Relaxed structures: P6/mmm La10Si8O3(10-10) on Fm-3m Au(110)

2 cells of La10Si8O3(10-10) on 9 of Au(110), with [0001] along [3-3-2]; the film is strained by +4.8% and +0.6% in the plane and −1.9% along its normal. The learned potential PET-MAD placed the film on the substrate, for up to three pairs of terminations. DFT then relaxed up to 6 Å on each side of the interface, with the rest of the substrate held and the rest of the film rigid, and the same atoms of each slab alone.

The interface (72 Au, 40 La, 12 O and 32 Si atoms), relaxed in r2SCAN+rVV10:
156
Lattice="8.722 4.1116 0 -8.722 8.2232 0 0 0 43.2" pbc="T T F"
Au -1.448 2.052 7.261
Au 1.46 2.052 7.261
Au -4.355 6.164 7.261
Au -1.448 6.164 7.261
Au 1.46 6.164 7.261
Au 4.367 6.164 7.261
Au -4.355 10.275 7.261
Au -1.448 10.275 7.261
Au 1.46 10.275 7.261
Au -2.903 4.108 8.52
Au 0.004 4.108 8.52
Au 2.912 4.108 8.52
Au 5.819 4.108 8.52
Au -8.717 8.22 8.52
Au -5.81 8.22 8.52
Au -2.903 8.22 8.52
Au 0.004 8.22 8.52
Au 2.912 8.219 8.52
Au -1.45 2.054 10.104
Au 1.458 2.054 10.104
Au -4.357 6.166 10.104
Au -1.45 6.166 10.104
Au 1.458 6.166 10.104
Au 4.365 6.166 10.104
Au -4.357 10.278 10.104
Au -1.45 10.278 10.104
Au 1.458 10.278 10.104
Au 0.002 0.001 11.518
Au -2.906 4.112 11.518
Au 0.001 4.112 11.518
Au 2.909 4.112 11.518
Au 5.816 4.112 11.518
Au -5.813 8.224 11.518
Au -2.906 8.224 11.518
Au 0.001 8.224 11.518
Au 2.909 8.224 11.518
Au 1.441 2.034 12.946
Au 1.435 6.149 12.938
Au 1.449 10.31 12.931
Au -1.491 2.038 12.98
Au -4.335 6.185 13.019
Au -1.476 6.168 13.024
Au 4.353 6.157 12.969
Au -4.367 10.258 12.979
Au -1.51 10.285 13.033
Au -0.042 8.257 14.318
Au 2.869 8.273 14.335
Au -0.05 4.057 14.385
Au 2.864 4.078 14.447
Au 8.617 4.072 14.436
Au -5.802 8.196 14.41
Au -2.94 4.133 14.495
Au 5.765 4.076 14.478
Au -2.833 8.247 14.567
Au 1.38 1.956 15.791
Au 1.401 6.102 15.771
Au 4.183 6.303 15.831
Au -4.335 10.243 15.838
Au 1.334 10.308 15.776
Au -1.577 2.021 15.904
Au -1.522 6.062 16.026
Au -4.269 6.249 16.012
Au -1.263 10.824 16.658
Au 0.003 8.165 17.099
Au 0.154 3.989 17.207
Au -6.032 8.162 17.23
Au 2.844 8.38 17.203
Au 5.234 4.352 17.341
La -2.884 8.478 18.027
Au -0.246 0.887 18.103
La -2.891 3.774 18.128
Au 3.095 2.762 18.181
Au -0.781 6.007 18.81
La 2.385 5.955 18.823
Au -4.832 6.295 18.849
Si 6.729 3.181 19.039
La 0.784 10.119 19.179
Si 0.843 3.064 19.335
Si -6.776 9.063 19.363
Si 5.354 5.066 19.666
Si -0.76 7.483 20.65
Si 3.5 8.881 20.631
La -0.638 0.976 21.277
La 3.439 3.045 21.361
La 0.204 4.7 21.816
La -1.961 9.911 21.847
La -6.054 7.638 21.857
La 4.697 6.559 21.994
O 0.312 10.922 22.143
O 2.534 5.298 22.279
O -4.211 9.135 22.311
O -1.878 3.656 22.406
La -2.927 6.02 22.685
La 1.357 8.323 22.749
Si 1.346 2.039 23.564
Si 5.804 4.107 23.622
Si -0.323 6.128 24.615
Si -5.63 6.264 24.613
Si 4.038 8.184 24.615
Si -1.268 8.32 24.613
La -1.613 2.994 24.68
La 2.748 5.05 24.68
La -4.345 9.394 24.68
La 0.016 11.45 24.68
O -0.798 1.055 26.649
La 1.386 2.08 26.642
O 3.563 3.111 26.649
La 5.747 4.136 26.642
Si 0.154 4.981 26.643
La -2.977 6.194 26.646
Si 4.515 7.037 26.643
Si -6.108 7.404 26.649
La 1.385 8.25 26.646
Si -1.747 9.459 26.649
La -1.61 2.989 28.611
La 2.752 5.045 28.611
La -4.35 9.398 28.611
La 0.011 11.454 28.611
Si -0.325 6.125 28.677
Si -5.628 6.26 28.677
Si 4.036 8.18 28.677
Si -1.267 8.315 28.677
Si 1.386 2.082 29.779
Si 5.747 4.138 29.779
La -2.978 6.189 30.561
La 1.383 8.245 30.561
O -1.891 3.629 31.285
La 0.295 4.653 31.294
O 2.47 5.685 31.285
La 4.656 6.708 31.294
La -6.247 7.732 31.294
O -4.071 8.766 31.296
La -1.886 9.788 31.294
O 0.29 10.822 31.296
La -0.797 1.048 32.008
La 3.564 3.104 32.008
Si -5.162 5.163 32.816
Si -0.801 7.219 32.816
Si 1.858 0.98 33.931
Si 6.219 3.036 33.931
Si 0.914 3.162 33.921
Si 5.275 5.218 33.921
La -2.163 4.321 34.039
La 2.198 6.376 34.039
La -3.793 8.07 34.038
La 0.569 10.125 34.038
O -2.986 6.186 35.432
O 1.375 8.242 35.432
La -0.795 1.053 35.788
La 3.566 3.109 35.788
Si 0.494 4.262 35.927
La -5.148 5.169 35.945
Si 4.855 6.318 35.927
La -0.787 7.225 35.945
Si -6.445 8.117 35.94
Si -2.083 10.172 35.94

The strained slab of P6/mmm La10Si8O3(10-10) alone (40 La, 12 O and 32 Si atoms), relaxed in r2SCAN+rVV10:
84
Lattice="8.722 4.1116 0 -8.722 8.2232 0 0 0 30.24" pbc="T T F"
La -3.816 8.172 6.848
La 0.545 10.228 6.848
Si 1.814 1.006 6.875
Si 6.175 3.062 6.875
Si 0.886 3.184 6.885
La -2.208 4.249 6.852
Si 5.247 5.24 6.885
La 2.153 6.305 6.852
Si -5.192 5.182 7.639
Si -0.831 7.238 7.639
La -0.831 1.069 8.561
La 3.53 3.124 8.561
O -2.029 3.907 9.239
O 2.332 5.963 9.239
O -3.996 8.517 9.237
O 0.365 10.573 9.237
La 0.261 4.684 9.397
La 4.622 6.739 9.397
La -6.285 7.739 9.397
La -1.924 9.794 9.397
La -3.011 6.211 10.127
La 1.35 8.267 10.127
Si 1.35 2.098 10.962
Si 5.711 4.154 10.961
La -1.646 3.01 12.118
La 2.715 5.066 12.118
Si -0.357 6.144 12.054
Si -5.663 6.28 12.051
Si 4.004 8.2 12.054
Si -1.302 8.336 12.051
La -4.379 9.41 12.119
La -0.018 11.465 12.119
O -0.831 1.071 14.087
La 1.352 2.096 14.081
O 3.53 3.127 14.087
La 5.713 4.152 14.081
Si 0.12 4.997 14.081
La -3.01 6.21 14.085
Si 4.481 7.053 14.081
Si -6.142 7.419 14.087
La 1.351 8.266 14.085
Si -1.78 9.475 14.087
La -1.643 3.005 16.049
La 2.718 5.061 16.049
Si -0.358 6.14 16.115
Si -5.662 6.276 16.116
Si 4.002 8.196 16.115
Si -1.301 8.331 16.116
La -4.384 9.414 16.05
La -0.023 11.47 16.05
Si 1.352 2.098 17.217
Si 5.713 4.154 17.217
La -3.011 6.205 18
La 1.35 8.261 18
O -1.925 3.645 18.724
La 0.261 4.669 18.733
O 2.436 5.701 18.724
La 4.622 6.724 18.733
La -6.281 7.748 18.733
O -4.105 8.782 18.735
La -1.92 9.803 18.733
O 0.256 10.838 18.735
La -0.831 1.064 19.447
La 3.53 3.119 19.447
Si -5.195 5.179 20.255
Si -0.834 7.235 20.255
Si 1.824 0.996 21.37
Si 6.186 3.052 21.37
Si 0.881 3.178 21.359
Si 5.242 5.234 21.359
La -2.196 4.337 21.478
La 2.165 6.392 21.478
La -3.826 8.086 21.476
La 0.535 10.141 21.476
O -3.02 6.202 22.871
O 1.341 8.258 22.871
La -0.829 1.069 23.227
La 3.532 3.125 23.227
Si 0.461 4.278 23.365
La -5.182 5.185 23.384
Si 4.821 6.334 23.365
La -0.821 7.241 23.384
Si -6.478 8.133 23.379
Si -2.117 10.188 23.379

The interface (72 Au, 40 La, 12 O and 32 Si atoms), relaxed in r2SCAN+rVV10:
156
Lattice="8.722 4.1116 0 -8.722 8.2232 0 0 0 43.2" pbc="T T F"
Au -1.448 2.052 6.7
Au 1.46 2.052 6.7
Au -4.355 6.164 6.7
Au -1.448 6.164 6.7
Au 1.46 6.164 6.7
Au 4.367 6.164 6.7
Au -4.355 10.275 6.7
Au -1.448 10.275 6.7
Au 1.46 10.275 6.7
Au -2.903 4.108 7.959
Au 0.004 4.108 7.959
Au 2.912 4.108 7.959
Au 5.819 4.108 7.959
Au -8.717 8.22 7.959
Au -5.81 8.22 7.959
Au -2.903 8.22 7.959
Au 0.004 8.22 7.959
Au 2.912 8.219 7.959
Au -1.45 2.054 9.543
Au 1.458 2.054 9.543
Au -4.357 6.166 9.543
Au -1.45 6.166 9.543
Au 1.458 6.166 9.543
Au 4.365 6.166 9.543
Au -4.357 10.278 9.543
Au -1.45 10.278 9.543
Au 1.458 10.278 9.543
Au 0.002 0.001 10.957
Au -2.906 4.112 10.957
Au 0.001 4.112 10.957
Au 2.909 4.112 10.957
Au 5.816 4.112 10.957
Au -5.813 8.224 10.957
Au -2.906 8.224 10.957
Au 0.001 8.224 10.957
Au 2.909 8.224 10.957
Au 4.354 6.136 12.345
Au -1.447 2.023 12.386
Au 1.523 2.057 12.437
Au 4.347 2.071 12.403
Au 1.397 6.174 12.43
Au -4.361 6.183 12.499
Au -1.488 6.25 12.454
Au 1.486 10.226 12.486
Au -1.411 10.29 12.479
Au 0.036 4.139 13.732
Au 5.859 4.05 13.839
Au -2.788 4.162 13.782
Au 2.833 8.051 13.812
Au -8.602 8.268 13.803
Au -0.129 8.215 13.941
Au -3.009 8.406 13.915
Au 2.852 4.251 13.959
Au -5.848 8.059 14.036
Au 4.491 6.283 15.14
Au 4.045 2.058 15.229
Au -1.402 2.028 15.27
Au 1.325 2.139 15.378
Au -1.988 6.446 15.435
Au 1.63 9.847 15.49
Au -1.015 10.643 15.505
Au -4.393 4.968 15.919
Au -0.308 4.559 16.358
Au 0.541 7.421 16.549
Au 5.345 4.07 16.594
Au -4.458 7.509 16.647
La 2.551 5.154 17.21
Au -7.158 7.891 17.154
Au -2.785 9.585 17.2
Au 7.722 4.656 17.679
La -2.84 3.229 17.851
Au 3.378 1.658 18.038
Au 0.728 2.638 18.096
Au -0.36 10.192 18.327
O 3.608 6.776 18.528
La 2.533 8.958 18.533
La -1.784 6.995 18.564
O -1.465 4.796 18.843
Si 2.494 3.201 19.77
Si 6.93 5.212 19.889
La -3.138 10.508 20.153
La -7.49 8.414 20.26
Si 0.725 7.167 20.626
Si -4.488 7.391 20.566
Si -0.106 9.376 20.604
La -0.458 4.116 20.696
Si -3.876 5.119 20.67
La 3.781 6.143 20.755
La -1.925 7.364 22.582
Si -5.038 8.55 22.609
La 2.416 9.414 22.629
Si -0.688 10.612 22.589
La 2.482 3.232 22.749
Si -3.111 4.14 22.676
La 6.838 5.303 22.732
Si 1.219 6.164 22.702
O 4.558 4.463 23.107
O 0.249 2.345 23.168
La -0.546 4.182 24.634
La 3.815 6.238 24.634
La -7.648 8.535 24.635
La -3.287 10.591 24.635
Si -3.623 5.262 24.7
Si 0.738 7.318 24.7
Si -4.565 7.453 24.7
Si -0.204 9.508 24.7
Si 2.449 3.275 25.802
Si 6.81 5.331 25.802
La -1.914 7.382 26.584
La 2.447 9.438 26.584
La -3.003 3.79 27.317
O -0.828 4.822 27.308
La 1.358 5.846 27.317
O 3.533 6.878 27.308
O -7.369 7.904 27.32
La -5.184 8.925 27.317
O -3.008 9.959 27.32
La -0.823 10.981 27.317
La 0.266 2.246 28.048
La 4.627 4.302 28.048
Si -4.09 6.359 28.833
Si 0.271 8.415 28.833
Si 2.921 2.182 29.936
Si -2.386 2.317 29.933
Si 7.282 4.238 29.936
Si 1.975 4.373 29.933
La -1.102 5.447 30.001
La -7.091 7.271 30
La 3.259 7.503 30.001
La -2.73 9.327 30
La -4.083 6.325 31.853
La 0.278 8.381 31.853
Si -5.311 9.203 31.923
Si -0.95 11.259 31.923
La 0.258 2.251 31.975
Si -2.828 3.404 32.033
La 4.619 4.307 31.975
Si 1.533 5.46 32.033
O -1.799 7.137 31.976
O 2.562 9.193 31.976
La -1.13 5.633 33.911
La -7.068 7.211 33.868
La 3.231 7.689 33.911
La -2.707 9.267 33.868
Si 2.919 2.12 33.999
Si 7.28 4.176 33.999
Si 1.944 4.33 34.135
Si 6.305 6.386 34.135
Si -4.097 6.472 34.863
Si 0.264 8.527 34.863
La 0.334 1.968 35.7
La 4.695 4.024 35.7
O -7.444 8.156 36.32
O -3.083 10.212 36.32
La -5.071 8.668 36.498
La -0.71 10.723 36.498

The strained slab of P6/mmm La10Si8O3(10-10) alone (40 La, 12 O and 32 Si atoms), relaxed in r2SCAN+rVV10:
84
Lattice="8.722 4.1116 0 -8.722 8.2232 0 0 0 32" pbc="T T F"
La -2.842 3.449 6.788
La 1.519 5.505 6.788
O -0.856 4.965 7.077
O 3.506 7.021 7.079
La -1.808 7.044 7.593
La 2.553 9.101 7.594
Si 2.461 3.336 8.469
Si 6.822 5.391 8.469
Si -4.571 7.407 9.179
Si -0.21 9.463 9.179
Si -3.598 5.175 9.304
Si 0.763 7.231 9.303
La -7.633 8.601 9.403
La -3.271 10.656 9.403
La -0.504 4.073 9.486
La 3.856 6.128 9.485
La -1.902 7.346 11.33
Si -5.003 8.527 11.295
La 2.459 9.401 11.33
Si -0.642 10.582 11.295
La 2.473 3.22 11.446
Si -3.135 4.078 11.396
La 6.834 5.276 11.446
Si 1.226 6.134 11.396
O 0.327 2.124 11.459
O 4.687 4.18 11.46
La -0.532 4.155 13.316
La 3.829 6.211 13.316
La -7.633 8.508 13.317
La -3.272 10.564 13.317
Si -3.608 5.235 13.382
Si 0.753 7.29 13.382
Si -4.55 7.425 13.383
Si -0.189 9.481 13.383
Si 2.463 3.248 14.484
Si 6.825 5.304 14.484
La -1.9 7.355 15.267
La 2.461 9.411 15.267
La -2.988 3.763 15.999
O -0.813 4.795 15.991
La 1.373 5.819 15.999
O 3.548 6.851 15.991
O -7.354 7.876 16.002
La -5.169 8.898 15.999
O -2.993 9.932 16.002
La -0.808 10.953 15.999
La 0.281 2.219 16.73
La 4.642 4.275 16.73
Si -4.076 6.332 17.515
Si 0.285 8.388 17.515
Si 2.935 2.155 18.618
Si -2.371 2.29 18.616
Si 7.296 4.211 18.618
Si 1.99 4.346 18.616
La -1.087 5.42 18.683
La -7.076 7.244 18.683
La 3.274 7.476 18.683
La -2.715 9.299 18.683
La -4.069 6.298 20.535
La 0.292 8.354 20.535
Si -5.296 9.176 20.605
Si -0.935 11.231 20.605
La 0.273 2.224 20.657
Si -2.813 3.377 20.715
La 4.634 4.28 20.657
Si 1.548 5.433 20.715
O -1.785 7.11 20.658
O 2.576 9.166 20.658
La -1.115 5.606 22.593
La -7.053 7.184 22.55
La 3.246 7.662 22.593
La -2.692 9.24 22.55
Si 2.933 2.093 22.681
Si 7.295 4.149 22.681
Si 1.958 4.303 22.817
Si 6.32 6.359 22.817
Si -4.082 6.444 23.545
Si 0.279 8.5 23.545
La 0.348 1.941 24.382
La 4.709 3.997 24.382
O -7.429 8.129 25.003
O -3.068 10.185 25.003
La -5.056 8.64 25.18
La -0.695 10.696 25.18

The interface (72 Au, 40 La, 12 O and 32 Si atoms), relaxed in r2SCAN+rVV10:
156
Lattice="8.722 4.1116 0 -8.722 8.2232 0 0 0 43.2" pbc="T T F"
Au -1.448 2.052 7.297
Au 1.46 2.052 7.297
Au -4.355 6.164 7.297
Au -1.448 6.164 7.297
Au 1.46 6.164 7.297
Au 4.367 6.164 7.297
Au -4.355 10.275 7.297
Au -1.448 10.275 7.297
Au 1.46 10.275 7.297
Au -2.903 4.108 8.556
Au 0.004 4.108 8.556
Au 2.912 4.108 8.556
Au 5.819 4.108 8.556
Au -8.717 8.22 8.556
Au -5.81 8.22 8.556
Au -2.903 8.22 8.556
Au 0.004 8.22 8.556
Au 2.912 8.219 8.556
Au -1.45 2.054 10.14
Au 1.458 2.054 10.14
Au -4.357 6.166 10.14
Au -1.45 6.166 10.14
Au 1.458 6.166 10.14
Au 4.365 6.166 10.14
Au -4.357 10.278 10.14
Au -1.45 10.278 10.14
Au 1.458 10.278 10.14
Au 0.002 0.001 11.554
Au -2.906 4.112 11.554
Au 0.001 4.112 11.554
Au 2.909 4.112 11.554
Au 5.816 4.112 11.554
Au -5.813 8.224 11.554
Au -2.906 8.224 11.554
Au 0.001 8.224 11.554
Au 2.909 8.224 11.554
Au 1.411 2.073 12.934
Au 4.38 2.147 13.02
Au -4.362 6.124 12.957
Au 1.425 6.171 13.047
Au 4.386 6.178 13.038
Au -1.465 10.309 13.046
Au -1.488 2.002 13.106
Au -1.481 6.164 13.085
Au 1.426 10.25 13.071
Au -5.858 8.313 14.279
Au -0.037 4.109 14.38
Au -2.932 8.268 14.366
Au 2.914 4.214 14.461
Au 2.808 8.127 14.462
Au -0.092 8.188 14.51
Au -0.041 12.244 14.545
Au -2.873 4.13 14.568
Au 5.797 4.133 14.62
Au 1.39 2.126 15.675
Au -4.713 6.223 15.653
Au 4.3 2.067 16.016
Au 4.469 6.301 15.987
Au 1.143 10.06 16.115
Au -0.314 6.044 16.261
Au -1.656 10.245 16.326
Au 7.394 4.767 16.877
Au -0.838 3.317 16.957
Au -2.805 7.714 17.007
Au -6.241 8.239 17.036
Au 2.419 4.711 17.134
Au 2.078 7.448 17.085
Au -2.913 4.892 17.289
Au 5.141 4.021 18.061
Au -0.515 8.274 18.161
Au -5.516 5.739 18.273
Au 1.414 2.343 18.407
La 0.254 11.335 19.02
Si -0.956 1.874 19.152
La 4.491 6.968 19.184
La -4.299 9.219 19.186
La 0.076 5.239 19.281
Si -3.21 6.294 19.283
Si 3.123 3.836 19.389
Si 1.525 8.429 19.387
O -2.125 10.235 20.127
O -6.436 8.161 20.273
Si -1.609 2.952 21.227
La 5.93 3.828 21.258
Si -2.515 5.17 21.305
La -1.296 8.481 21.281
La 1.51 1.736 21.427
Si 2.774 5.028 21.369
La -5.648 6.374 21.411
Si 1.859 7.235 21.372
Si -4.219 9.211 22.647
Si 0.088 11.262 22.628
La 0.109 5.109 23.24
La 4.506 7.136 23.225
La -0.967 1.507 24.041
O 1.208 2.54 24.032
La 3.394 3.563 24.041
O 5.569 4.595 24.032
O -5.333 5.621 24.043
La -3.148 6.642 24.041
O -0.972 7.677 24.043
La 1.213 8.698 24.041
La -6.42 8.187 24.772
La -2.059 10.243 24.772
Si -2.055 4.077 25.557
Si 2.306 6.133 25.557
Si 4.011 2.091 26.657
La 0.934 3.164 26.725
Si 8.372 4.146 26.657
La -5.055 4.988 26.724
La 5.295 5.22 26.725
La -0.694 7.044 26.724
Si -3.766 8.122 26.66
Si 0.595 10.178 26.66
Si -0.828 1.174 28.693
Si 3.533 3.23 28.693
La -2.057 4.074 28.687
O 0.121 5.105 28.693
La 2.305 6.13 28.687
Si -3.289 6.975 28.687
O 4.482 7.161 28.693
La -6.419 8.188 28.69
Si 1.072 9.031 28.687
La -2.058 10.244 28.69
Si 4.013 2.086 30.721
La 0.93 3.169 30.656
Si 8.374 4.142 30.721
La -5.052 4.983 30.655
La 5.291 5.224 30.656
La -0.691 7.039 30.655
Si -3.767 8.119 30.721
Si 0.594 10.175 30.721
Si -2.063 4.077 31.798
Si 2.298 6.132 31.798
La -6.422 8.184 32.593
La -2.061 10.24 32.593
La -0.998 1.559 33.301
La 3.364 3.614 33.301
La -3.128 6.59 33.303
La 1.233 8.646 33.303
O 1.279 2.379 33.521
O 5.64 4.434 33.521
O -5.408 5.787 33.51
O -1.047 7.843 33.51
La 0.122 5.096 34.252
La 4.483 7.152 34.252
Si -4.244 9.206 35.017
Si 0.117 11.262 35.017
La 1.501 1.93 35.814
La 5.862 3.985 35.814
La -5.629 6.215 35.805
La -1.268 8.271 35.805
Si -1.586 2.972 35.911
Si 2.775 5.028 35.911
Si -2.526 5.148 35.888
Si 1.835 7.204 35.888

The strained slab of P6/mmm La10Si8O3(10-10) alone (40 La, 12 O and 32 Si atoms), relaxed in r2SCAN+rVV10:
84
Lattice="8.722 4.1116 0 -8.722 8.2232 0 0 0 30.24" pbc="T T F"
La -4.256 9.224 6.805
La 0.105 11.279 6.805
Si -1.14 1.833 6.917
Si 3.221 3.889 6.917
Si -3.012 6.334 6.919
Si 1.349 8.389 6.919
La 0.105 5.112 7.01
La 4.466 7.168 7.01
O -6.439 8.194 7.39
O -2.078 10.25 7.39
La 1.483 1.841 8.748
La 5.844 3.897 8.748
La -5.636 6.328 8.749
La -1.275 8.384 8.749
Si -1.616 2.987 8.886
Si 2.745 5.043 8.886
Si -2.536 5.178 8.888
Si 1.825 7.234 8.888
Si -4.257 9.222 10.028
Si 0.104 11.278 10.028
La 0.107 5.107 10.816
La 4.468 7.163 10.816
La -0.985 1.515 11.512
O 1.19 2.548 11.503
La 3.376 3.571 11.512
O 5.551 4.603 11.503
O -5.35 5.629 11.514
La -3.165 6.65 11.512
O -0.989 7.685 11.514
La 1.196 8.706 11.512
La -6.438 8.195 12.243
La -2.076 10.251 12.243
Si -2.072 4.085 13.028
Si 2.289 6.141 13.028
Si 3.994 2.099 14.128
Si 8.355 4.154 14.128
Si -3.783 8.13 14.131
Si 0.578 10.186 14.131
La 0.917 3.172 14.195
La -5.072 4.996 14.195
La 5.278 5.228 14.195
La -0.711 7.052 14.195
Si -0.846 1.182 16.164
Si 3.515 3.238 16.164
La -2.074 4.082 16.157
O 0.103 5.113 16.164
La 2.287 6.138 16.157
Si -3.306 6.983 16.158
O 4.465 7.169 16.164
La -6.436 8.196 16.161
Si 1.055 9.039 16.158
La -2.075 10.252 16.161
La 0.912 3.177 18.127
La -5.069 4.991 18.126
La 5.273 5.232 18.127
La -0.708 7.047 18.126
Si 3.995 2.094 18.192
Si 8.356 4.15 18.192
Si -3.785 8.127 18.192
Si 0.576 10.182 18.192
Si -2.08 4.085 19.269
Si 2.281 6.14 19.269
La -6.439 8.192 20.064
La -2.078 10.248 20.064
La -1.015 1.567 20.772
La 3.346 3.623 20.772
La -3.146 6.598 20.774
La 1.215 8.654 20.774
O 1.261 2.387 20.992
O 5.622 4.442 20.992
O -5.425 5.795 20.981
O -1.064 7.851 20.981
La 0.104 5.104 21.722
La 4.466 7.16 21.722
Si -4.262 9.214 22.488
Si 0.099 11.27 22.488
La 1.484 1.938 23.285
La 5.845 3.993 23.285
La -5.647 6.223 23.276
La -1.286 8.279 23.276
Si -1.603 2.98 23.382
Si 2.758 5.036 23.382
Si -2.544 5.156 23.358
Si 1.818 7.212 23.358
